Relaxed structures: amorphous SiO2/HfO2 with an oxide layer of 75% Na and 25% Ba

Each slab has the added oxide between SiO2 below and HfO2 above. Learned potentials melted, quenched and relaxed it. DFT then relaxed only its middle, for up to 12 steps.

A slab (Ba2Hf24Na6O101Si24), relaxed in r2SCAN:
157
Lattice="10.5 0 0 0 10.5 0 0 0 28" pbc="T T F"
O 7.792 6.409 5.066
O 9.318 0.576 5.179
O 6.5 4.325 5.219
O 5.131 6.697 5.174
O 0.735 9.336 5.203
O 4.4 3.028 5.256
O 9.634 3.344 5.35
O 1.735 3.892 5.441
O 7.236 1.981 5.505
O 2.828 7.731 5.463
Si 6.416 5.857 5.641
O 10.344 5.91 5.557
Si 8.843 1.992 5.84
Si 5.953 2.95 5.821
O 9.013 8.357 5.819
Si 9.833 9.723 5.916
Si 0.259 4.372 5.96
Si 9.035 6.769 6.021
Si 2.049 9.017 6.061
Si 3.193 3.701 6.169
O 2.794 10.474 6.168
Si 3.943 6.858 6.276
O 3.531 5.275 6.65
O 3.059 2.506 7.291
O 6.294 5.914 7.27
O 9.304 1.963 7.409
O 5.747 2.725 7.41
Si 2.815 0.906 7.521
O 4.352 7.884 7.513
O 1.593 8.544 7.543
O 9.842 10.011 7.516
O 0.318 4.396 7.588
O 8.743 6.346 7.594
Si 10.226 0.905 8.243
O 1.346 0.961 8.212
O 3.918 0.04 8.406
Si 7.461 5.685 8.372
O 7.516 4.09 8.689
Si 4.189 8.955 8.762
Si 6.265 3.084 8.891
Si 0.14 5.305 8.892
O 1.198 6.505 9.027
Si 1.423 8.136 9.084
O 4.982 3.81 9.501
O 5.53 8.989 9.611
O 2.923 8.404 9.67
O 9.805 0.785 9.805
O 7.11 6.401 9.763
O 6.798 1.916 9.872
O 0.242 8.824 9.899
O 9.774 4.867 10.048
O 8.078 9.297 10.089
Si 9.56 9.805 10.555
Si 6.612 9.23 10.786
Na 2.95 6.225 10.891
Si 4.498 3.952 11.064
O 2.947 4.025 11.185
Na 9.633 3.005 11.28
Si 6.596 6.255 11.333
O 5.162 5.468 11.382
Si 6.535 1.754 11.512
O 6.326 0.102 11.638
O 6.497 7.894 11.741
O 5.202 2.657 11.817
O 9.69 9.851 12.103
O 7.547 5.573 12.39
O 7.71 2.328 12.453
O 2.817 7.463 12.55
Na 1.904 3.376 12.995
O 10.143 4.289 13.004
Ba 1.692 9.693 13.225
O 0.727 6.63 13.85
Ba 8.551 7.882 13.784
O 0.961 1.45 13.863
Hf 7.992 4.011 13.911
Si 2.377 6.902 13.972
Na 9.337 0.979 14.068
Si 10.47 5.234 14.257
O 3.063 5.533 14.496
O 8.983 5.609 14.818
O 2.88 2.761 14.907
O 2.648 8.107 15.004
O 9.739 9.511 15.04
O 9.047 2.932 15.128
O 6.452 4.38 15.111
Na 5.004 6.562 15.056
Si 1.809 1.604 15.204
O 0.756 4.535 15.482
O 2.459 0.163 15.575
Hf 2.84 4.321 16.178
O 0.989 2.146 16.597
O 8.105 7.79 16.69
O 0.876 7.675 16.831
O 4.37 2.95 16.945
Hf 9.881 3.642 16.884
O 4.356 5.501 16.925
Hf 2.551 9.053 16.874
Hf 9.725 9.079 16.904
O 4.473 8.296 16.959
Na 6.469 9.285 17.047
Hf 6.03 4.06 17.073
O 7.891 3.207 17.273
O 8.687 0.094 17.588
O 0.811 10.017 17.748
O 1.713 4.9 17.766
O 6.109 0.654 17.898
O 9.561 5.415 17.943
O 3.096 0.169 18.179
O 6.418 5.604 18.242
Hf 7.796 1.571 18.444
Hf 0.864 6.531 18.431
Hf 8.037 6.777 18.4
Hf 4.654 6.948 18.362
Hf 1.225 1.293 18.488
Hf 4.446 1.596 18.456
O 9.911 2.474 18.725
O 2.696 7.687 18.815
O 9.702 7.911 18.931
O 2.672 2.61 19.003
O 6.103 2.905 18.994
O 6.32 7.997 18.957
O 0.974 1.501 20.571
O 4.472 1.502 20.571
O 7.973 1.503 20.573
O 0.974 6.753 20.563
O 4.475 6.754 20.563
O 7.976 6.753 20.565
O 0.975 4.028 20.761
O 4.471 4.028 20.758
O 7.973 4.029 20.761
O 0.974 9.28 20.761
O 4.479 9.281 20.76
O 7.977 9.282 20.757
Hf 2.726 8.165 21.044
Hf 6.227 8.165 21.044
Hf 9.725 8.164 21.047
Hf 2.723 2.911 21.053
Hf 6.222 2.914 21.05
Hf 9.723 2.913 21.052
Hf 0.976 5.5 22.148
Hf 4.473 5.501 22.146
Hf 7.974 5.501 22.148
Hf 0.975 0.248 22.155
Hf 4.477 0.248 22.154
Hf 7.976 0.249 22.154
O 2.722 1.541 22.529
O 6.22 1.546 22.527
O 9.726 1.543 22.527
O 2.723 6.793 22.516
O 6.224 6.796 22.518
O 9.727 6.794 22.52
O 2.725 4.351 22.578
O 6.222 4.355 22.572
O 9.723 4.353 22.576
O 2.727 9.599 22.574
O 6.229 9.602 22.576
O 9.723 9.6 22.579

A slab (Ba2Hf24Na6O101Si24), relaxed in r2SCAN:
157
Lattice="10.5 0 0 0 10.5 0 0 0 29" pbc="T T F"
O 3.676 7.601 5.466
O 3.082 10.198 5.599
O 5.307 5.463 5.681
O 2.122 2.226 5.762
O 2.661 4.949 5.756
O 0.123 4.007 5.957
O 5.762 9.239 5.972
Si 3.829 6.07 6.063
Si 4.127 9.036 6.145
O 0.396 0.261 6.19
O 7.866 4.524 6.215
O 7.292 7.121 6.206
Si 1.979 0.696 6.338
O 8.884 2.026 6.315
Si 1.704 3.715 6.319
O 8.358 9.813 6.269
Si 9.169 3.607 6.64
Si 6.698 5.622 6.562
Si 7.172 8.71 6.638
Si 9.377 0.523 6.768
O 3.804 6.419 7.646
O 4.008 9.13 7.761
O 2.336 0.606 7.933
O 1.901 3.538 7.922
O 6.119 5.39 8.114
O 9.402 3.874 8.225
O 7.287 8.563 8.272
O 9.405 0.626 8.395
O 8.967 6.445 8.509
Si 4.685 5.792 8.837
Si 3.455 10.267 8.757
Si 9.754 5.168 9.13
O 0.86 5.498 9.182
Si 8.414 7.812 9.183
O 4.608 0.813 9.28
Si 2.002 4.332 9.303
O 3.571 4.75 9.494
O 9.577 8.858 9.543
Si 9.576 10.45 9.83
O 2.922 9.379 10
O 5.071 6.729 10.093
O 6.659 2.357 10.281
O 1.465 3.378 10.512
O 9.106 4.774 10.524
O 0.443 0.273 10.649
Si 5.227 1.659 10.55
O 7.79 7.355 10.6
O 8.402 0.506 10.753
O 4.174 2.654 11.353
Si 2.467 8.666 11.387
O 1.2 7.767 11.539
Si 7.424 1.501 11.62
Si 4.852 6.701 11.695
O 5.859 0.738 11.767
Si 8.888 4.388 12.05
Si 1.206 3.323 12.105
O 3.729 7.803 12.068
Si 0.871 0.276 12.207
O 4.639 5.186 12.211
Si 7.725 7.206 12.183
O 8.001 3.051 12.277
O 2.3 10.015 12.396
Si 4.083 3.717 12.625
O 10.41 4.155 12.628
O 6.137 7.22 12.553
O 1.065 1.819 12.664
O 8.302 5.769 12.726
O 2.47 4.004 12.832
O 8.333 8.484 12.947
O 7.88 0.784 13.127
O 10.292 10.171 13.264
Na 4.306 0.699 13.409
Si 8.676 9.959 13.588
Ba 1.527 6.644 13.889
O 4.688 3.05 13.962
Na 7.028 2.559 14.57
Na 5.629 8.159 14.607
O 3.384 5.126 15.147
O 8.505 9.834 15.163
O 3.011 1.19 15.28
O 5.639 10.319 15.285
O 10.249 5.913 15.486
O 3.539 8.227 15.62
Ba 0.389 0.957 15.906
Hf 3.591 3.158 15.915
Na 8.496 7.189 16.334
Hf 3.84 10.15 16.319
O 8.095 1.734 16.523
Hf 3.857 6.359 16.618
O 1.686 3.364 16.689
Hf 7.097 10.498 16.657
O 5.737 7.354 16.879
Hf 0.413 5.079 17.032
O 4.837 4.389 17.098
O 4.638 1.753 17.253
O 2.02 6.235 17.302
O 2.007 9.959 17.263
O 8.937 4.166 17.525
O 8.198 9.059 17.487
O 5.205 9.85 17.953
O 9.957 0.821 18.54
Hf 8.614 2.333 18.45
O 10.18 6.217 18.602
O 7.224 0.796 18.825
O 4.259 6.271 18.822
Hf 5.571 7.879 18.771
Hf 5.365 4.638 19.028
Hf 4.95 1.247 19.145
Na 1.782 2.629 19.064
O 6.912 6.073 19.081
Hf 1.963 9.676 19.202
Hf 8.818 9.733 19.209
Hf 8.734 5.183 19.306
O 3.115 0.764 19.45
Na 1.979 6.338 19.541
O 4.054 3.19 19.622
O 7.11 3.424 19.566
O 10.103 3.428 19.641
O 3.476 8.512 19.641
O 0.103 8.844 19.682
O 7.122 8.661 19.79
O 1.799 4.73 21.333
O 5.301 4.733 21.335
O 8.79 4.731 21.337
O 1.797 9.979 21.329
O 5.297 9.982 21.323
O 8.788 9.981 21.326
O 1.801 2.202 21.522
O 5.298 2.204 21.527
O 8.796 2.205 21.525
O 1.8 7.452 21.525
O 5.303 7.451 21.528
O 8.799 7.451 21.525
Hf 0.049 3.318 21.814
Hf 3.55 3.318 21.816
Hf 7.047 3.321 21.819
Hf 0.049 8.566 21.81
Hf 3.552 8.565 21.809
Hf 7.049 8.567 21.809
Hf 1.799 0.729 22.912
Hf 5.297 0.727 22.912
Hf 8.795 0.731 22.911
Hf 1.8 5.981 22.917
Hf 5.301 5.98 22.922
Hf 8.798 5.982 22.921
O 0.05 1.874 23.334
O 3.546 1.874 23.341
O 7.047 1.876 23.341
O 0.05 4.684 23.289
O 3.55 4.684 23.291
O 7.046 4.684 23.299
O 0.05 7.127 23.339
O 3.55 7.126 23.339
O 7.052 7.129 23.343
O 0.041 9.934 23.282
O 3.551 9.931 23.282
O 7.044 9.934 23.283

A slab (Ba2Hf24Na6O101Si24), relaxed in r2SCAN:
157
Lattice="10.5 0 0 0 10.5 0 0 0 28" pbc="T T F"
O 2.317 4.683 5.019
O 4.77 3.497 5.212
O 10.159 4.002 5.181
O 4.715 6.122 5.29
O 7.372 3.883 5.571
Si 3.841 4.795 5.611
O 1.594 2.268 5.793
Si 1.159 3.825 5.808
O 6.919 7.622 5.823
O 6.469 1.469 6.045
Si 6.066 3.047 6.095
Si 8.874 3.632 6.133
O 2.811 0.039 6.165
O 8.157 9.908 6.166
Si 5.41 7.195 6.3
O 8.982 2.022 6.426
O 4.389 8.449 6.367
O 9.612 7.793 6.58
Si 7.846 0.887 6.722
Si 8.081 8.376 6.707
Si 2.26 1.358 6.942
Si 3.17 9.232 7.058
O 3.602 4.779 7.21
O 1.856 8.238 7.225
O 1.033 4.197 7.394
O 8.996 4.578 7.455
O 5.712 3.369 7.667
Si 0.318 7.854 7.701
O 3.384 2.216 7.754
O 5.585 6.609 7.814
O 1.217 0.791 8.044
Si 4.162 3.597 8.153
O 7.768 0.681 8.307
Si 10.361 4.846 8.308
O 7.567 8.204 8.266
O 3.718 9.927 8.435
O 0.245 6.421 8.474
O 10.392 9.069 8.677
Si 6.694 7.018 8.956
Si 0.503 10.437 9.276
O 5.541 1.238 9.388
O 7.552 5.729 9.457
Si 4.218 0.405 9.599
Si 7.127 1.502 9.567
O 7.562 3.061 9.566
O 4.184 3.959 9.707
O 9.857 4.4 9.807
O 9.825 0.67 10.09
O 2.969 1.37 10.09
Si 8.213 4.41 10.146
O 6.172 7.79 10.278
O 1.411 9.869 10.551
O 4.051 9.95 10.948
O 7.497 0.93 11.015
Si 2.622 0.214 11.197
Si 4.114 4.371 11.307
O 8.44 9.071 11.318
Si 8.892 0.173 11.396
O 2.931 5.38 11.568
Si 7.035 8.271 11.594
O 5.546 5.13 11.698
O 8.075 4.477 11.782
O 4.113 2.971 12.19
Ba 0.702 6.521 12.231
O 7.494 6.9 12.332
O 5.995 9.087 12.463
O 2.454 0.896 12.625
Si 6.889 5.38 12.598
Na 4.121 7.106 12.557
O 9.546 0.591 12.762
Na 9.983 2.826 13.063
Si 3.734 1.792 13.252
O 4.974 0.789 13.564
O 0.808 4.519 13.632
O 3.687 8.986 13.835
Si 5.159 9.633 13.78
Na 0.851 0.032 13.888
O 1.048 8.152 14.132
O 6.746 5.212 14.165
O 3.863 5.729 14.357
O 3.102 2.395 14.564
Hf 2.486 4.326 14.631
O 6.1 9.193 14.978
Ba 9.026 8.729 15.292
Na 8.535 4.737 15.502
Hf 2.414 8.622 15.56
Hf 5.212 5.777 15.862
Na 5.081 1.536 15.952
O 1.007 10.098 16.085
O 4.977 3.873 16.234
O 2.011 4.665 16.39
O 4.12 7.517 16.355
O 3.731 10.113 16.582
O 9.328 6.689 16.671
O 6.698 7.079 16.741
O 10.106 3.837 16.931
O 1.696 7.317 16.93
O 6.606 0.123 17.016
O 7.392 3.685 17.064
Hf 5.624 8.853 17.058
Hf 0.442 5.614 17.375
O 9.317 9.357 17.784
O 4.501 5.521 17.993
Hf 0.511 10.453 17.963
Hf 5.681 3.681 18.132
O 9.534 1.441 18.245
Na 2.604 3.481 18.213
O 4.501 2 18.293
Hf 8.831 3.436 18.411
Hf 8.088 6.851 18.352
Hf 3.196 7.039 18.362
Hf 7.907 0.187 18.462
Hf 3.552 0.272 18.529
O 1.83 1.381 18.654
O 4.383 8.795 18.694
O 7.045 8.738 18.842
O 9.519 5.407 18.861
O 1.789 5.591 18.922
O 1.742 9.136 18.876
O 7.081 2.071 18.978
O 6.926 5.309 18.956
O 3.017 0.126 20.545
O 3.015 3.628 20.549
O 3.011 7.135 20.547
O 8.269 0.119 20.553
O 8.266 3.625 20.553
O 8.263 7.124 20.551
O 0.492 0.127 20.74
O 5.743 0.126 20.746
O 0.49 3.628 20.741
O 5.742 3.626 20.747
O 0.487 7.129 20.741
O 5.738 7.127 20.744
Hf 1.608 1.877 21.03
Hf 6.858 1.875 21.039
Hf 1.604 5.38 21.032
Hf 6.855 5.378 21.037
Hf 1.607 8.878 21.029
Hf 6.856 8.876 21.037
Hf 4.27 0.125 22.131
Hf 9.525 0.123 22.133
Hf 4.271 3.626 22.133
Hf 9.522 3.625 22.134
Hf 4.268 7.128 22.132
Hf 9.52 7.126 22.133
O 2.979 1.879 22.502
O 8.232 1.878 22.508
O 2.975 5.382 22.503
O 8.229 5.378 22.507
O 2.978 8.883 22.503
O 8.229 8.875 22.509
O 0.172 1.875 22.554
O 5.419 1.875 22.559
O 0.169 5.377 22.556
O 5.416 5.377 22.559
O 0.171 8.877 22.556
O 5.418 8.874 22.559

A slab (Ba2Hf24Na6O101Si24), relaxed in r2SCAN:
157
Lattice="10.5 0 0 0 10.5 0 0 0 29" pbc="T T F"
O 1.498 8.148 5.378
O 4.139 8.991 5.507
O 9.318 9.075 5.479
O 6.758 9.815 5.747
O 3.448 6.298 5.798
Si 2.994 7.885 5.981
Si 0.307 8.926 6.169
O 0.81 10.486 6.272
Si 5.265 9.789 6.433
Si 8.231 9.89 6.406
O 5.073 0.924 6.608
O 8.931 0.849 6.797
O 4.364 3.748 6.838
O 0.397 2.699 7.05
Si 3.603 5.219 7.058
Si 0.012 1.104 7.16
Si 4.455 2.186 7.445
O 2.082 4.79 7.489
O 2.952 1.601 7.643
O 2.825 8.132 7.588
O 10.45 8.149 7.587
O 5.263 8.869 7.811
O 8.076 9.159 7.839
Si 1.056 3.74 8.159
O 4.382 6.175 8.166
O 8.307 6.559 8.258
Si 4.171 7.804 8.447
Si 9.045 8.014 8.417
O 0.596 0.721 8.658
O 5.297 2.321 8.844
Si 2.056 1.378 8.976
O 6.665 4.502 8.959
O 10.365 4.466 8.965
O 1.823 2.929 9.365
Si 7.59 5.745 9.474
Na 6.635 0.389 9.617
Si 5.949 3.374 9.917
O 4.057 8.171 9.989
O 9.33 8.313 9.958
O 2.683 0.515 10.159
O 6.606 6.78 10.269
O 4.623 4.066 10.613
Si 10.202 4.717 10.618
O 8.687 5.327 10.578
O 6.825 2.472 10.86
Na 8.956 1.859 11.114
O 0.778 5.887 11.104
O 8.04 10.306 11.214
Si 8.897 8.978 11.387
O 10.315 3.478 11.584
Si 4.008 8.281 11.602
Si 2.888 0.604 11.768
Si 6.727 7.03 11.877
Si 3.941 3.643 12.009
O 3.927 9.868 12.031
O 3.516 2.062 12.073
O 2.796 7.34 12.091
O 8.052 7.855 12.213
O 10.279 9.189 12.199
Si 1.846 6.03 12.307
O 5.402 7.871 12.275
O 2.714 4.637 12.386
O 1.642 0.398 12.736
O 6.72 5.658 12.675
O 5.024 3.731 13.175
Ba 6.538 0.688 13.387
Si 0.44 9.983 13.443
Si 6.373 4.494 13.716
O 1.144 6.22 13.773
O 7.61 3.469 13.967
O 10.047 0.543 14.199
Ba 10.429 3.148 14.288
O 1.18 8.837 14.384
Si 1.344 7.312 15.02
O 7.59 9.31 14.956
O 5.973 4.96 15.203
O 5.664 2.11 15.422
O 5.072 10.033 15.401
Na 3.893 3.641 15.514
O 2.85 7.206 15.607
Na 2.685 9.841 15.791
Si 6.328 9.093 15.888
Hf 7.066 3.44 16.125
O 0.311 7.061 16.222
O 5.859 7.58 16.186
Na 9.153 0.069 16.286
O 8.923 2.795 16.308
Na 8.228 6.904 16.587
O 3.125 1.328 16.724
Hf 5.069 0.956 16.946
O 0.89 3.631 16.87
Hf 4.153 7.196 17.174
O 6.627 9.802 17.371
O 7.74 4.795 17.52
O 6.475 2.36 17.698
O 3.738 9.027 17.677
O 3.631 3.705 17.751
O 0.05 9.283 17.798
Hf 9.675 3.742 17.991
Hf 2.012 2.456 18.084
Hf 0.7 7.31 18.272
O 2.562 6.442 18.404
O 10.125 5.732 18.515
O 5.154 5.991 18.536
O 10.443 1.897 18.57
O 7.471 7.229 18.838
O 5.026 0.848 19.108
O 8.148 0.592 19.184
O 2.038 0.748 19.274
Hf 3.613 4.805 19.34
Hf 6.977 5.388 19.297
Hf 7.189 9.153 19.28
Hf 0.027 10.44 19.39
Hf 3.502 9.89 19.479
Hf 6.809 1.949 19.565
O 8.303 3.542 19.718
O 2.02 3.621 19.813
O 1.676 8.794 19.846
O 5.454 3.781 19.929
O 5.298 8.824 19.965
O 9.061 8.921 19.997
O 0.065 4.958 21.546
O 3.565 4.954 21.549
O 3.548 10.201 21.546
O 7.046 4.957 21.551
O 0.064 10.208 21.551
O 7.068 10.203 21.551
O 0.059 2.435 21.748
O 3.558 2.424 21.732
O 7.053 2.43 21.738
O 0.064 7.681 21.738
O 3.562 7.677 21.74
O 7.065 7.681 21.748
Hf 1.811 3.548 22.029
Hf 5.303 3.55 22.034
Hf 8.806 3.546 22.031
Hf 1.812 8.798 22.032
Hf 5.311 8.792 22.03
Hf 8.815 8.799 22.037
Hf 0.06 0.962 23.135
Hf 3.555 0.961 23.127
Hf 7.056 0.964 23.129
Hf 0.063 6.214 23.129
Hf 3.561 6.21 23.133
Hf 7.06 6.21 23.135
O 1.813 4.92 23.501
O 5.306 4.918 23.512
O 8.809 4.92 23.497
O 1.807 10.17 23.507
O 5.306 10.17 23.493
O 8.813 10.171 23.509
O 1.813 2.112 23.558
O 5.303 2.11 23.558
O 8.802 2.111 23.557
O 1.811 7.362 23.559
O 5.31 7.36 23.56
O 8.816 7.36 23.561

A slab (Ba2Hf24Na6O101Si24), relaxed in r2SCAN:
157
Lattice="10.5 0 0 0 10.5 0 0 0 29" pbc="T T F"
O 9.98 6.447 5.359
O 8.835 9.25 5.38
O 1.002 4.284 5.705
O 8.344 1.584 5.786
Si 9.176 7.733 5.997
O 3.7 4.014 6.123
O 8.813 4.104 6.101
O 4.013 0.08 6.161
O 2.123 1.965 6.226
Si 10.143 5.045 6.199
O 7.734 7.048 6.19
O 5.351 8.254 6.153
Si 8.335 0.041 6.309
O 6.27 3.27 6.371
Si 2.203 3.553 6.531
Si 7.845 2.907 6.622
O 1.362 9.98 6.585
O 6.756 10.362 6.648
O 5.545 5.747 6.741
Si 2.582 0.539 6.813
Si 5.262 9.753 6.777
Si 5.084 4.227 6.939
Si 6.294 7.138 6.871
O 10.095 8.07 7.294
O 9.394 0.018 7.564
Si 0.196 9.522 7.65
O 10.331 5.324 7.802
O 1.98 3.914 8.119
O 7.871 2.614 8.237
O 2.798 0.661 8.412
O 6.611 7.559 8.418
O 4.989 9.603 8.364
O 4.756 4.007 8.508
Si 0.583 4.335 8.848
O 10.26 2.956 9.021
O 4.102 6.754 9.089
O 0.914 9.46 9.098
Si 4.215 5.199 9.514
Si 4.516 8.45 9.493
Si 8.774 2.595 9.614
Si 2.195 10.334 9.664
Si 7.099 7.832 9.982
O 8.045 9.122 10.012
O 0.961 5.312 10.074
O 3.185 9.115 10.132
O 8.822 1.156 10.333
Na 10.122 7.628 10.405
O 8.31 3.899 10.454
O 7.806 6.502 10.557
O 5.634 8.195 10.616
O 1.857 0.848 10.825
O 3.981 4.749 10.967
Si 8.615 10.228 11.198
O 0.503 3.237 11.458
Si 8.187 5.154 11.528
Si 0.658 4.824 11.64
O 9.869 9.418 11.755
Si 1.463 2.005 11.958
O 9.768 5.58 11.954
O 7.448 0.055 12.245
O 2.864 2.761 12.281
Si 3.35 4.308 12.549
O 1.944 5.222 12.508
O 7.272 4.87 12.73
Na 1.42 9.657 12.746
O 0.53 1.238 12.956
O 5.121 0.268 13.423
O 4.306 4.558 13.729
Si 6.662 10.223 13.696
Na 9.023 8.476 13.93
O 6.821 8.684 14.047
O 2.6 0.442 14.27
Si 4.156 0.575 14.729
O 7.289 0.714 14.841
Ba 6.818 3.405 14.843
Hf 0.699 1.192 15.005
O 0.942 3.258 15.213
O 9.916 10.089 15.276
O 4.688 1.877 15.562
Na 2.947 4.415 15.744
O 9.394 2.09 15.881
O 4.477 9.943 15.86
O 9.192 4.725 16.078
Ba 5.363 7.543 16.141
Si 10.183 3.517 16.245
O 2.882 6.624 16.343
Na 2.25 9.184 16.317
Hf 8.539 0.347 16.529
O 1.468 0.763 16.709
O 6.898 9.773 17.116
Hf 5.412 0.7 17.297
Na 9.568 6.55 17.449
O 7.064 1.999 17.54
O 3.328 3.346 17.732
O 0.287 3.158 17.757
O 0.677 8.267 17.773
O 7.381 7.367 17.983
O 3.703 8.559 18.059
Hf 2.016 1.863 18.236
Hf 2.33 6.935 18.187
O 3.747 0.879 18.338
O 9.075 10.218 18.461
O 0.795 5.696 18.746
O 6.045 4.776 18.827
Hf 7.294 9.155 19.122
Hf 7.312 3.14 19.239
O 8.643 4.907 19.228
O 3.627 5.866 19.235
O 5.664 10.309 19.271
Hf 4.013 4.039 19.434
Hf 0.215 9.191 19.405
O 1.64 0.187 19.454
Hf 0.05 4.146 19.554
Hf 7.152 6.256 19.562
Hf 3.573 9.718 19.569
O 5.544 2.635 20.014
O 9.073 2.562 19.999
O 1.976 3.057 19.962
O 5.884 7.777 20.04
O 8.947 7.982 20
O 2.026 8.177 20.032
O 0.291 3.986 21.622
O 3.789 3.985 21.625
O 7.294 3.989 21.627
O 0.295 9.235 21.634
O 3.804 9.238 21.632
O 7.3 9.24 21.637
O 0.296 1.461 21.816
O 3.795 1.462 21.822
O 7.296 1.466 21.828
O 0.296 6.714 21.82
O 3.795 6.715 21.82
O 7.295 6.716 21.827
Hf 2.045 2.58 22.106
Hf 5.545 2.58 22.113
Hf 9.047 2.581 22.11
Hf 2.046 7.831 22.115
Hf 5.547 7.832 22.119
Hf 9.047 7.834 22.12
Hf 0.293 5.244 23.204
Hf 3.792 5.245 23.206
Hf 7.294 5.246 23.211
Hf 0.298 10.499 23.212
Hf 3.797 10.497 23.214
Hf 7.297 10.498 23.218
O 2.044 1.148 23.637
O 5.544 1.148 23.642
O 9.051 1.149 23.639
O 2.042 3.955 23.575
O 5.543 3.955 23.58
O 9.044 3.957 23.579
O 2.044 6.395 23.636
O 5.541 6.394 23.642
O 9.046 6.396 23.64
O 2.049 9.206 23.584
O 5.547 9.208 23.588
O 9.047 9.207 23.592

A slab (Ba2Hf24Na6O101Si24), relaxed in r2SCAN:
157
Lattice="10.5 0 0 0 10.5 0 0 0 28" pbc="T T F"
O 6.786 10.088 5.011
O 1.712 0.873 5.139
O 9.535 0.22 5.216
O 4.285 0.281 5.204
O 4.627 8.132 5.27
O 4.343 5.45 5.518
O 7.779 2.079 5.57
O 3.583 2.873 5.563
O 2.183 6.984 5.586
Si 5.308 9.598 5.622
Si 8.001 0.454 5.749
Si 3.167 1.306 5.772
O 9.868 6.897 5.895
Si 0.483 0.132 5.951
Si 3.774 6.914 5.982
O 8.024 4.979 6.162
O 0.832 9.074 6.224
Si 4.42 4.039 6.346
Si 0.841 7.464 6.374
Si 7.532 3.424 6.494
O 5.934 3.531 6.553
Si 8.569 6.41 6.785
O 7.524 7.674 7.027
O 5.565 9.463 7.219
O 7.997 10.326 7.278
O 0.487 0.898 7.398
O 3.092 1.121 7.377
O 3.866 6.94 7.626
O 8.294 2.97 7.846
Si 7.041 9.083 7.78
O 3.903 4.361 7.86
O 1.005 6.893 7.897
Si 1.804 0.98 8.342
O 9.058 6.115 8.295
Si 3.947 5.738 8.733
Si 10.36 6.726 9.033
O 1.986 10.093 9.14
O 1.776 2.185 9.42
Si 8.27 2.464 9.391
O 6.859 8.849 9.361
O 5.354 5.857 9.555
O 9.525 1.458 9.72
O 6.973 1.55 9.745
O 10.187 8.206 9.709
O 2.824 5.62 9.892
O 0.209 5.734 10.246
O 4.331 9.449 10.155
O 8.35 3.647 10.523
Si 2.825 9.86 10.501
Si 5.831 9.039 10.609
Si 1.946 2.105 11.037
Si 5.656 6.094 11.138
Si 0.311 8.652 11.144
O 1.951 8.688 11.22
Si 9.741 1.106 11.296
O 2.758 0.731 11.382
Si 6.76 1.248 11.361
Si 2.911 5.009 11.393
O 5.65 7.676 11.45
O 2.779 3.404 11.511
O 7.077 5.581 11.614
O 6.458 10.131 11.594
O 10.22 10.073 11.589
O 0.488 2.055 11.757
O 5.635 2.118 11.95
Si 0.194 5.946 11.858
O 8.316 1.267 12.044
Si 8.095 4.338 12.004
O 4.377 5.445 11.987
O 10.386 7.507 12.215
O 1.728 5.613 12.333
O 9.542 5.04 12.468
O 7.608 3.672 13.328
Ba 4.952 3.12 14.118
Na 6.913 10.117 14.053
Na 0.421 9.872 14.389
Na 7.629 5.999 14.559
Ba 3.824 6.811 14.754
O 0.354 1.468 14.93
Na 9.067 2.859 14.857
O 5.961 8.3 14.925
O 5.724 1.034 15.238
O 1.819 8.344 15.197
O 5.727 5.17 15.28
Na 3.958 10.036 15.365
O 10.253 9.822 16.703
Hf 0.818 1.48 16.754
O 7.53 3.144 16.849
O 10.147 3.369 16.821
O 7.658 6.561 16.839
Hf 6.421 8.262 16.799
O 2.271 10.481 16.825
O 2.2 3.133 16.939
O 4.978 3.157 16.884
O 2.419 6.258 16.908
O 10.376 6.536 16.88
Hf 6.267 1.556 17.026
Hf 1.051 8.248 16.982
O 7.451 10.122 16.96
Hf 6.141 4.897 17.207
Hf 0.923 4.818 17.412
O 5.115 6.776 17.365
O 4.763 9.302 17.445
Hf 9.009 10.023 18.347
O 4.736 1.245 18.431
O 9.961 1.34 18.35
Hf 3.591 3.019 18.443
Hf 8.843 3.123 18.463
Hf 3.555 6.424 18.539
Hf 8.915 6.62 18.48
Hf 3.3 10.235 18.462
O 4.713 4.755 18.733
O 10.064 8.307 18.709
O 2.41 8.312 18.778
O 7.479 1.404 18.938
O 7.506 4.854 18.914
O 10.034 4.868 18.857
O 7.477 8.327 18.915
Na 6.132 10.088 18.863
O 2.248 1.437 19.036
O 2.228 4.807 19.011
O 3.465 3.103 20.638
O 8.716 3.099 20.634
O 3.466 6.601 20.636
O 8.715 6.597 20.634
O 3.465 10.1 20.637
O 8.715 10.097 20.635
O 0.937 3.099 20.833
O 6.188 3.098 20.831
O 0.938 6.6 20.831
O 6.186 6.598 20.83
O 0.937 10.1 20.832
O 6.186 10.098 20.83
Hf 2.05 1.35 21.121
Hf 7.3 1.348 21.116
Hf 7.301 4.848 21.117
Hf 2.05 4.851 21.12
Hf 7.3 8.349 21.117
Hf 2.051 8.35 21.119
Hf 4.715 3.098 22.222
Hf 9.963 3.098 22.22
Hf 4.714 6.598 22.22
Hf 9.963 6.597 22.22
Hf 4.714 10.098 22.221
Hf 9.964 10.097 22.221
O 0.608 1.348 22.644
O 5.859 1.348 22.643
O 3.416 1.351 22.595
O 8.665 1.351 22.592
O 0.607 4.848 22.642
O 5.859 4.847 22.642
O 8.666 4.85 22.593
O 3.416 4.855 22.596
O 0.608 8.349 22.644
O 5.859 8.348 22.64
O 8.666 8.349 22.592
O 3.417 8.351 22.596
